Relaxed structures from a DFT study of these cases:
- tetrakis(dimethylamido)hafnium adsorbed on a full inhibitor layer of (dimethylamino)trimethylsilane (bound by SiMe3(NMe2) → SiC5H14N* + ½ H2; 1.8 per nm²) on bare Pt(111)
- the reaction Hf(NMe2)4 → C8H23HfN4* + H* (by C-H scission; Hf(NMe2)4 = tetrakis(dimethylamido)hafnium) at a full inhibitor layer of (dimethylamino)trimethylsilane (bound by SiMe3(NMe2) → SiC5H14N* + ½ H2; 1.8 per nm²) on bare Pt(111)
- the reaction [C5H14NSi]* + Hf(NMe2)4 → NMe2* + [C5H14NSi]Hf(NMe2)3* (Hf(NMe2)4 = tetrakis(dimethylamido)hafnium) at a full inhibitor layer of (dimethylamino)trimethylsilane (bound by SiMe3(NMe2) → SiC5H14N* + ½ H2; 1.8 per nm²) on bare Pt(111)
- tetrakis(dimethylamido)hafnium adsorbed on a full inhibitor layer of (dimethylamino)trimethylsilane (bound by SiMe3(NMe2) → SiC5H14N* + ½ H2; 1.8 per nm²), less one molecule per cell, on bare Pt(111)
- the reaction Hf(NMe2)4 → C8H23HfN4* + H* (by C-H scission; Hf(NMe2)4 = tetrakis(dimethylamido)hafnium) at a full inhibitor layer of (dimethylamino)trimethylsilane (bound by SiMe3(NMe2) → SiC5H14N* + ½ H2; 1.8 per nm²), less one molecule per cell, on bare Pt(111)

They can include metastable forms and reference structures, such as a clean host or a free molecule. Learned potentials proposed many of the starting structures, and made any amorphous part.

A slab (C18H52HfN6Pt100Si2), relaxed in r2SCAN+rVV10 with the first 50 atoms held:
179
Lattice="13.878 0 0 -6.939 12.0187 0 0 0 27.5" pbc="T T F"
Pt 0 1.602 6
Pt 2.776 1.602 6
Pt 5.551 1.602 6
Pt 8.327 1.602 6
Pt 11.102 1.602 6
Pt -1.388 4.006 6
Pt 1.388 4.006 6
Pt 4.163 4.006 6
Pt 6.939 4.006 6
Pt 9.715 4.006 6
Pt -2.776 6.41 6
Pt 0 6.41 6
Pt 2.776 6.41 6
Pt 5.551 6.41 6
Pt 8.327 6.41 6
Pt -4.163 8.814 6
Pt -1.388 8.814 6
Pt 1.388 8.814 6
Pt 4.163 8.814 6
Pt 6.939 8.814 6
Pt -5.551 11.217 6
Pt -2.776 11.217 6
Pt 0 11.217 6
Pt 2.776 11.217 6
Pt 5.551 11.217 6
Pt 1.388 0.801 8.266
Pt 4.163 0.801 8.266
Pt 6.939 0.801 8.266
Pt 9.715 0.801 8.266
Pt 12.49 0.801 8.266
Pt 0 3.205 8.266
Pt 2.776 3.205 8.266
Pt 5.551 3.205 8.266
Pt 8.327 3.205 8.266
Pt 11.102 3.205 8.266
Pt -1.388 5.609 8.266
Pt 1.388 5.609 8.266
Pt 4.163 5.609 8.266
Pt 6.939 5.609 8.266
Pt 9.715 5.609 8.266
Pt -2.776 8.012 8.266
Pt 0 8.012 8.266
Pt 2.776 8.012 8.266
Pt 5.551 8.012 8.266
Pt 8.327 8.012 8.266
Pt -4.163 10.416 8.266
Pt -1.388 10.416 8.266
Pt 1.388 10.416 8.266
Pt 4.163 10.416 8.266
Pt 6.939 10.416 8.266
Pt 0.014 0.031 10.522
Pt -1.373 2.399 10.525
Pt 4.173 2.379 10.481
Pt 6.958 2.393 10.486
Pt 9.723 2.398 10.475
Pt -2.757 4.826 10.534
Pt 2.759 4.782 10.527
Pt 5.554 4.805 10.469
Pt 8.333 4.827 10.489
Pt -1.418 7.189 10.543
Pt 1.375 7.219 10.483
Pt 4.169 7.209 10.473
Pt 6.96 7.234 10.541
Pt -2.808 9.592 10.506
Pt -0.015 9.623 10.543
Pt 2.781 9.623 10.516
Pt 5.594 9.607 10.534
Pt -4.156 12.013 10.482
Pt -1.357 11.985 10.548
Pt 4.152 12.001 10.51
Pt 1.377 2.414 10.597
Pt 0.033 4.791 10.56
Pt -4.152 7.202 10.583
Pt 8.325 9.596 10.567
Pt 1.394 11.978 10.588
Pt 4.212 3.983 12.737
Pt 9.695 3.972 12.74
Pt 2.789 6.416 12.742
Pt 5.541 6.37 12.747
Pt 4.157 8.79 12.737
Pt 5.577 11.232 12.739
Pt 2.825 1.57 12.765
Pt 5.57 1.604 12.762
Pt 8.345 1.609 12.763
Pt 11.112 1.614 12.757
Pt -1.393 4.011 12.772
Pt 6.946 3.992 12.761
Pt -0.011 6.424 12.762
Pt 8.283 6.367 12.844
Pt -1.41 8.81 12.757
Pt 1.392 8.783 12.766
Pt -5.524 11.221 12.773
Pt -2.78 11.185 12.777
Pt -4.166 8.818 12.928
Pt 2.834 11.203 12.948
Pt 0.011 1.607 12.972
Pt 1.453 4.001 12.99
Pt -2.84 6.384 13.029
Pt 6.921 8.806 12.989
Pt 0.043 11.241 12.984
C -0.176 1.703 15.019
C 3.034 11.049 14.989
H 3.387 1.491 15.082
H 8.231 2.174 15.146
N -3.124 6.323 15.12
N 6.843 8.764 15.086
H -1.101 9.526 15.135
H -1.105 2.243 15.242
H 3.769 3.888 15.233
N 1.653 4.111 15.202
H 9.867 4.404 15.185
H 7.678 4.5 15.182
H 0.906 6.075 15.205
H 4.726 8.632 15.166
H 3.124 9.988 15.245
N 0.052 11.269 15.2
H 6.012 1.124 15.342
H 3.186 5.56 15.274
H -1.056 6.779 15.341
H 5.575 7.076 15.272
Hf 8.737 7.482 15.292
H -6.153 10.674 15.274
H 3.969 11.539 15.289
H -1.998 11.735 15.318
H -0.309 0.684 15.399
H -2.267 4.387 15.427
H -0.314 4.813 15.44
H 0.625 9.234 15.373
H 5.959 10.662 15.386
C 3 4.546 15.641
C 10.696 4.952 15.642
C 5.613 8.125 15.573
C -0.209 9.885 15.65
H -4.057 10.376 15.603
C 5.888 0.1 15.7
C 0.697 5.119 15.695
H -2.173 8.104 15.657
C 6.871 10.114 15.656
C -2.022 7.037 15.776
Si 1.241 2.478 15.915
Si 1.645 11.822 15.908
C 2.811 1.497 16.018
C 8.621 1.654 16.028
H 6.198 4.777 16.1
H 2.557 0.461 16.24
H 9.66 1.976 16.152
C 7.299 4.821 16.157
N 7.756 6.15 16.498
C -3.925 10.029 16.634
H 3.053 4.543 16.739
H 10.538 4.99 16.729
H 5.58 8.196 16.666
H -0.372 9.854 16.734
H 5.865 0.086 16.799
H 3.456 1.87 16.82
H 0.787 5.242 16.781
H -2.013 6.797 16.846
N -4.343 8.657 16.784
H 6.937 10.042 16.751
H 8.054 1.982 16.902
H 7.621 4.092 16.913
H -2.86 10.148 16.884
H -4.485 10.697 17.309
C 0.69 2.763 17.692
C 1.699 11.199 17.684
H -0.276 3.265 17.765
H 6.144 6.336 17.843
C 7.231 6.501 17.805
H 1.816 10.116 17.753
H 7.42 7.547 18.05
C -3.965 8.176 18.096
H 0.583 1.78 18.162
H 9.728 7.106 18.199
H 2.571 11.655 18.162
H 1.416 3.324 18.287
H -2.894 8.352 18.284
H 0.824 11.489 18.273
H 7.675 5.877 18.597
H -4.516 8.695 18.897

A slab (C18H52HfN6Pt100Si2), relaxed in r2SCAN+rVV10 with the first 50 atoms held:
179
Lattice="13.878 0 0 -6.939 12.0187 0 0 0 27.5" pbc="T T F"
Pt 0 1.602 6
Pt 2.776 1.602 6
Pt 5.551 1.602 6
Pt 8.327 1.602 6
Pt 11.102 1.602 6
Pt -1.388 4.006 6
Pt 1.388 4.006 6
Pt 4.163 4.006 6
Pt 6.939 4.006 6
Pt 9.715 4.006 6
Pt -2.776 6.41 6
Pt 0 6.41 6
Pt 2.776 6.41 6
Pt 5.551 6.41 6
Pt 8.327 6.41 6
Pt -4.163 8.814 6
Pt -1.388 8.814 6
Pt 1.388 8.814 6
Pt 4.163 8.814 6
Pt 6.939 8.814 6
Pt -5.551 11.217 6
Pt -2.776 11.217 6
Pt 0 11.217 6
Pt 2.776 11.217 6
Pt 5.551 11.217 6
Pt 1.388 0.801 8.266
Pt 4.163 0.801 8.266
Pt 6.939 0.801 8.266
Pt 9.715 0.801 8.266
Pt 12.49 0.801 8.266
Pt 0 3.205 8.266
Pt 2.776 3.205 8.266
Pt 5.551 3.205 8.266
Pt 8.327 3.205 8.266
Pt 11.102 3.205 8.266
Pt -1.388 5.609 8.266
Pt 1.388 5.609 8.266
Pt 4.163 5.609 8.266
Pt 6.939 5.609 8.266
Pt 9.715 5.609 8.266
Pt -2.776 8.012 8.266
Pt 0 8.012 8.266
Pt 2.776 8.012 8.266
Pt 5.551 8.012 8.266
Pt 8.327 8.012 8.266
Pt -4.163 10.416 8.266
Pt -1.388 10.416 8.266
Pt 1.388 10.416 8.266
Pt 4.163 10.416 8.266
Pt 6.939 10.416 8.266
Pt 0.015 0.03 10.521
Pt -1.372 2.402 10.52
Pt 4.175 2.378 10.48
Pt 6.956 2.393 10.484
Pt 9.722 2.401 10.474
Pt -2.756 4.828 10.53
Pt 2.759 4.785 10.527
Pt 5.552 4.806 10.467
Pt 8.331 4.827 10.486
Pt -1.416 7.191 10.546
Pt 1.374 7.223 10.484
Pt 4.164 7.213 10.473
Pt 6.957 7.235 10.537
Pt -2.808 9.592 10.51
Pt -0.014 9.626 10.545
Pt 2.782 9.628 10.52
Pt 5.593 9.607 10.538
Pt -4.155 12.01 10.482
Pt 4.155 12.004 10.508
Pt 1.378 2.413 10.594
Pt 0.036 4.793 10.561
Pt -4.15 7.204 10.581
Pt 8.325 9.594 10.568
Pt -1.356 11.985 10.552
Pt 1.395 11.98 10.586
Pt 11.112 1.623 12.75
Pt 4.211 3.983 12.733
Pt 9.692 3.982 12.737
Pt 2.786 6.419 12.745
Pt 5.533 6.376 12.74
Pt 4.152 8.796 12.746
Pt 5.578 11.232 12.74
Pt 2.825 1.57 12.76
Pt 5.571 1.606 12.767
Pt 8.345 1.615 12.759
Pt -1.39 4.018 12.765
Pt 6.946 3.995 12.758
Pt -0.006 6.429 12.767
Pt 8.28 6.37 12.829
Pt -1.405 8.818 12.762
Pt 1.395 8.79 12.768
Pt -5.524 11.218 12.769
Pt -2.779 11.186 12.78
Pt -4.172 8.815 12.934
Pt 2.839 11.217 12.949
Pt 0.007 1.608 12.964
Pt 1.456 3.999 12.992
Pt -2.833 6.398 13.019
Pt 6.91 8.802 12.994
Pt 0.048 11.249 12.992
C -0.202 1.704 15.009
C 3.059 11.151 14.992
H 3.45 1.574 15.103
H 8.16 2.277 15.121
H 6.313 5.304 15.123
N -3.106 6.324 15.111
N 6.862 8.741 15.089
H -1.125 2.255 15.232
H 3.785 3.826 15.239
N 1.669 4.077 15.205
H 0.936 6.047 15.219
H 5.441 7.175 15.215
H -0.929 9.461 15.159
N 0.092 11.287 15.211
H -2.227 4.385 15.25
H 9.883 4.414 15.251
H 3.222 5.505 15.293
Hf 8.73 7.416 15.298
H 3.159 10.1 15.284
H -5.988 10.577 15.301
H 6.117 10.701 15.325
H -1.982 11.654 15.338
H 3.995 11.655 15.267
H -0.348 0.685 15.387
H 5.962 1.087 15.383
H 4.759 8.797 15.373
H 0.811 9.299 15.388
H -0.289 4.791 15.469
H -1.048 6.721 15.49
H -2.114 8.113 15.498
C 10.774 4.942 15.603
C 5.622 8.167 15.626
H -3.289 9.879 15.591
C 6.974 10.093 15.646
C 5.887 0.053 15.726
C 3.022 4.49 15.65
C 0.727 5.092 15.711
C -0.066 9.889 15.668
C -2.039 7.07 15.78
H 2.494 0.351 15.908
Si 1.236 2.44 15.899
Si 1.661 11.928 15.9
C 2.777 1.404 15.952
C 8.583 1.767 15.994
H 9.619 2.11 16.088
C 6.698 5.117 16.129
H 6.965 4.053 16.173
N 7.843 5.955 16.425
C -3.567 9.756 16.643
H 3.072 4.478 16.748
H 10.779 4.946 16.7
H 5.707 8.098 16.72
H 6.977 10.036 16.741
H 5.866 0.021 16.825
H 0.831 5.212 16.796
N -4.503 8.669 16.808
H -0.22 9.852 16.753
H 3.336 1.577 16.877
H 8.035 2.089 16.884
H 5.882 5.286 16.852
H -2.159 6.988 16.87
H -4.009 10.705 16.981
H -2.647 9.608 17.233
C 0.717 2.716 17.687
H 8.678 4.495 17.7
C 8.403 5.56 17.706
C 1.746 11.355 17.691
H -0.244 3.227 17.776
H 1.911 10.281 17.79
H 9.299 6.134 17.95
C 8.82 8.698 18.145
H 0.609 1.732 18.153
H 7.977 8.014 18.244
H 2.599 11.861 18.154
H 1.457 3.268 18.272
H 0.862 11.623 18.276
H -5.418 9.708 18.397
H 7.679 5.705 18.523
H -4.311 8.432 18.91

A slab (C18H52HfN6Pt100Si2), relaxed in r2SCAN+rVV10 with the first 50 atoms held:
179
Lattice="13.878 0 0 -6.939 12.0187 0 0 0 27.5" pbc="T T F"
Pt 0 1.602 6
Pt 2.776 1.602 6
Pt 5.551 1.602 6
Pt 8.327 1.602 6
Pt 11.102 1.602 6
Pt -1.388 4.006 6
Pt 1.388 4.006 6
Pt 4.163 4.006 6
Pt 6.939 4.006 6
Pt 9.715 4.006 6
Pt -2.776 6.41 6
Pt 0 6.41 6
Pt 2.776 6.41 6
Pt 5.551 6.41 6
Pt 8.327 6.41 6
Pt -4.163 8.814 6
Pt -1.388 8.814 6
Pt 1.388 8.814 6
Pt 4.163 8.814 6
Pt 6.939 8.814 6
Pt -5.551 11.217 6
Pt -2.776 11.217 6
Pt 0 11.217 6
Pt 2.776 11.217 6
Pt 5.551 11.217 6
Pt 1.388 0.801 8.266
Pt 4.163 0.801 8.266
Pt 6.939 0.801 8.266
Pt 9.715 0.801 8.266
Pt 12.49 0.801 8.266
Pt 0 3.205 8.266
Pt 2.776 3.205 8.266
Pt 5.551 3.205 8.266
Pt 8.327 3.205 8.266
Pt 11.102 3.205 8.266
Pt -1.388 5.609 8.266
Pt 1.388 5.609 8.266
Pt 4.163 5.609 8.266
Pt 6.939 5.609 8.266
Pt 9.715 5.609 8.266
Pt -2.776 8.012 8.266
Pt 0 8.012 8.266
Pt 2.776 8.012 8.266
Pt 5.551 8.012 8.266
Pt 8.327 8.012 8.266
Pt -4.163 10.416 8.266
Pt -1.388 10.416 8.266
Pt 1.388 10.416 8.266
Pt 4.163 10.416 8.266
Pt 6.939 10.416 8.266
Pt 0.022 0.031 10.521
Pt -1.364 2.396 10.525
Pt 4.172 2.41 10.477
Pt 6.952 2.413 10.484
Pt 9.727 2.396 10.477
Pt -2.749 4.82 10.534
Pt 2.761 4.809 10.546
Pt 5.56 4.849 10.527
Pt 8.34 4.814 10.489
Pt -1.416 7.194 10.539
Pt 1.381 7.224 10.494
Pt 4.177 7.21 10.5
Pt 6.954 7.21 10.52
Pt -2.803 9.596 10.497
Pt 2.777 9.623 10.51
Pt 5.595 9.614 10.516
Pt -4.155 12.012 10.482
Pt -1.356 11.994 10.539
Pt 4.155 12.004 10.514
Pt 1.385 2.423 10.595
Pt 0.034 4.792 10.554
Pt -4.149 7.198 10.572
Pt 0.003 9.624 10.561
Pt 8.314 9.586 10.578
Pt 1.393 11.987 10.586
Pt 5.569 1.623 12.749
Pt 4.225 4.004 12.749
Pt 9.706 3.968 12.747
Pt 4.181 8.862 12.697
Pt 5.598 11.242 12.746
Pt 2.831 1.571 12.757
Pt 8.341 1.62 12.764
Pt 11.123 1.62 12.761
Pt -1.378 3.994 12.774
Pt 6.957 4.003 12.783
Pt -0.034 6.404 12.751
Pt 2.788 6.41 12.784
Pt 8.326 6.36 12.813
Pt -1.415 8.819 12.754
Pt 1.357 8.809 12.822
Pt -5.519 11.219 12.792
Pt -2.777 11.195 12.768
Pt 5.561 6.438 12.91
Pt -4.145 8.82 12.906
Pt 6.97 8.802 12.946
Pt 2.828 11.237 12.941
Pt 0.026 1.598 12.976
Pt 1.464 3.994 12.997
Pt -2.809 6.379 13.025
Pt 0.032 11.253 12.986
H 2.293 7.743 13.827
C 5.671 7.143 14.844
N 6.668 8.204 14.935
C -0.115 1.625 15.029
C 3.008 11.014 14.978
N -3.08 6.288 15.124
H 4.685 7.514 15.147
H 8.331 2.135 15.162
H 3.779 4.005 15.242
N 1.647 4.112 15.213
H 9.999 4.333 15.166
H 0.845 6.052 15.222
H -1.307 9.685 15.172
H 3.086 9.944 15.198
N 0.008 11.306 15.205
H 6.099 1.23 15.314
H 3.643 1.935 15.259
H -1.077 2.084 15.291
Hf 8.791 7.406 15.267
H -4.788 10.532 15.345
H 3.947 11.487 15.293
H -2.002 11.914 15.285
H -0.156 0.582 15.373
H -2.145 4.385 15.406
H -0.34 4.758 15.435
H 3.101 5.63 15.355
H 5.961 6.264 15.422
H -1.039 6.84 15.397
H 0.387 9.228 15.403
H 5.215 9.666 15.412
H 7.974 4.396 15.452
H 2.724 0.502 15.621
C 10.8 4.912 15.632
C 5.902 0.221 15.678
C 2.971 4.594 15.677
C 0.658 5.088 15.703
H -2.224 8.114 15.68
C -0.378 9.959 15.675
H 6.893 10.148 15.713
C -2.027 7.054 15.806
C 6.191 9.318 15.762
C 2.894 1.527 15.94
Si 1.286 2.457 15.904
Si 1.627 11.777 15.918
C 8.656 1.603 16.064
H 9.695 1.893 16.245
C -4.451 10.281 16.358
H 6.595 4.534 16.539
C 7.679 4.729 16.451
H -3.42 10.653 16.459
N -4.515 8.862 16.588
H 10.642 4.932 16.719
N 7.985 6.126 16.661
H 5.861 0.222 16.777
H 3.022 4.545 16.774
H 0.734 5.206 16.791
H 6.101 8.984 16.803
H -0.537 9.96 16.761
H 8.052 1.95 16.905
H -2.035 6.816 16.876
H 3.314 1.513 16.952
H -5.067 10.839 17.084
H 8.182 4.095 17.194
C 0.751 2.712 17.69
H 1.719 10.023 17.722
C 1.66 11.112 17.677
H -0.23 3.183 17.778
H 6.246 6.445 17.814
C 7.339 6.583 17.875
C -3.98 8.551 17.899
H -2.935 8.889 17.988
H -4.004 7.477 18.096
H 7.531 7.639 18.057
H 0.682 1.723 18.154
H 2.559 11.508 18.159
H 1.466 3.293 18.279
H 0.806 11.435 18.278
H -4.55 9.056 18.694
H 7.683 6.014 18.752
